Relaxed surfaces of OPbY2 (I-42d)

Miller indices refer to the conventional cell with roughly a = 7.0 Å, c = 8.0 Å. A slab's termination, or an adsorbate's site, needn't be the most stable one. Unless it was free, the lattice is the bulk crystal's, which may come from another functional.

A (110) slab (6 O, 6 Pb and 12 Y atoms), relaxed in r2SCAN with the first 8 atoms held:
24
Lattice="6.3115 0 0 -1.3323 6.1692 0 0 0 28.6047" pbc="T T F"
Y 1.468 2.636 12.561
Pb 3.156 0 13.074
O -0.666 3.085 13.074
Y 4.756 5.076 13.588
Y 5.422 1.991 15.017
O 0 0 15.53
Pb 2.49 3.085 15.53
Y 0.802 5.72 16.043
Y 5.305 0.227 7.815
Pb -0.705 3.458 7.972
O 3.348 0.363 8.5
Y 1.957 1.981 8.769
Y 1.756 5.144 10.153
O 2.496 3.06 10.607
Pb -1.222 6.144 10.678
Y 4.637 2.6 11.084
Y 3.971 5.685 17.521
Pb -0.556 3.059 17.926
O 1.83 6.145 17.998
Y 2.422 2.06 18.452
Y 1.29 5.066 19.836
O 2.682 3.447 20.105
Pb -0.039 0.373 20.632
Y 4.639 3.312 20.789

A (112) slab (8 O, 8 Pb and 16 Y atoms), relaxed in r2SCAN with the first 16 atoms held:
32
Lattice="6.3115 0 0 0 9.8228 0 0 0 25.6473" pbc="T T F"
Y 2.888 1.943 10.735
Y 6.044 5.424 10.735
Y 3.686 7.88 11.379
Y 0.531 9.31 11.379
O 2.665 0 11.828
Pb 5.82 2.456 11.828
Pb 2.665 4.911 11.828
O 5.82 7.367 11.828
Y 3.554 0.513 13.819
Y 0.398 6.854 13.819
Y 1.197 2.969 14.464
Y 4.352 4.398 14.464
Pb 0.175 0 14.913
O 3.331 2.456 14.913
O 0.175 4.911 14.913
Pb 3.331 7.367 14.913
Y 2.031 0.394 7.857
Y 5.186 6.974 7.857
O 1.945 2.542 8.441
O 5.101 4.825 8.441
Pb 5.024 0.132 8.534
Pb 1.868 7.236 8.534
Y 6.159 2.881 8.756
Y 3.004 4.486 8.756
Y 3.557 2.138 17.168
Y 0.401 5.229 17.168
Y 4.983 8.454 17.339
Y 1.827 8.735 17.339
Pb 0.368 1.907 17.516
Pb 3.524 5.46 17.516
O 3.525 0.116 17.879
O 0.37 7.251 17.879

A (101) slab (6 O, 6 Pb and 12 Y atoms), relaxed in r2SCAN with the first 8 atoms held:
24
Lattice="6.3115 0 0 2.4896 5.7997 0 0 0 29.7742" pbc="T T F"
Y 7.421 2.811 12.874
O 7.644 5.037 12.982
Y 3.466 5.233 13.635
O 1.998 1.317 14.288
Y 4.133 0.644 14.395
Pb 5.154 3.397 15.594
Y 1.775 2.38 16.247
Pb 8.31 5.476 16.9
Y 3.144 0.507 7.86
O 3.983 2.435 7.877
O 6.889 4.716 8.731
Y 5.859 2.751 8.927
Y 2.697 3.85 8.977
Pb 1.398 0.711 10.387
Y 6.886 5.615 10.993
Pb 4.399 2.941 11.688
O 2.594 1.887 18.197
Y 4.879 5.471 18.382
Y 4.786 2.021 18.568
Y 1.65 3.378 19.625
O 5.758 3.757 19.615
Pb 0.321 0.445 20.92
Y 4.876 3.973 21.578
Pb 3.453 1.157 21.68

A (211) slab (8 O, 8 Pb and 16 Y atoms), relaxed in r2SCAN with the first 14 atoms held:
32
Lattice="6.3115 0 0 1.1572 10.4764 0 0 0 26.1456" pbc="T T F"
Y 4.624 4.871 11.206
Pb 1.823 8.903 11.265
Y 2.933 1.096 12.048
Pb 6.311 2.302 11.988
Y 4.756 8.178 12.231
Y 1.468 5.541 12.469
O 5.645 6.178 12.711
O 4.979 10.054 13.434
Y 7.113 9.898 14.098
Pb 3.156 3.454 14.157
Y 5.422 6.123 14.94
Pb 2.49 7.33 14.88
Y 6.088 2.728 15.123
Y 2.8 0.092 15.361
Pb 5.731 5.122 8.232
O 0.661 1.352 8.46
Pb 5.298 8.037 8.781
Y 3.222 10.238 8.797
Y 2.251 6.603 9.046
Y 1.615 3.098 9.436
Y 5.278 0.696 9.572
O 3.156 1.414 9.775
O 2.542 5.014 10.498
O 0.611 0.634 15.644
O 6.5 4.461 16.342
Y 2.369 4.862 16.704
O 4.29 5.86 17.248
Y 7.172 10.32 17.482
Pb 3.788 1.978 17.742
Y 4.068 7.89 17.815
Y 5.608 4.6 18.273
Pb 0.999 7.312 18.537
